Relaxed structures from a DFT study of gaseous RuHF2; name: difluorohydridoruthenium

They can include metastable forms and fragments. An ion may have rearranged or come apart. Learned potentials proposed many of the starting structures.

The neutral form of RuHF2 (2 F, 1 H and 1 Ru atoms, quartet), relaxed in ωB97X-D3(BJ):
4
pbc="F F F"
Ru -0.059 -0.18 0.228
H 0.255 0.756 -0.972
F 1.598 -0.005 1.039
F -1.794 -0.572 -0.294

The cation of RuHF2 (2 F, 1 H and 1 Ru atoms, charge +1, triplet), relaxed in ωB97X-D3(BJ):
4
pbc="F F F"
Ru 0.175 -0.302 -0.334
H -0.007 1.224 -0.436
F 1.361 -0.252 0.952
F -1.529 -0.671 -0.182

The anion of RuHF2 (2 F, 1 H and 1 Ru atoms, charge -1, triplet), relaxed in ωB97X-D3(BJ):
4
pbc="F F F"
Ru -0.072 -0.079 0.249
H 0.363 0.39 -1.193
F 1.618 0.13 1.17
F -1.909 -0.441 -0.227
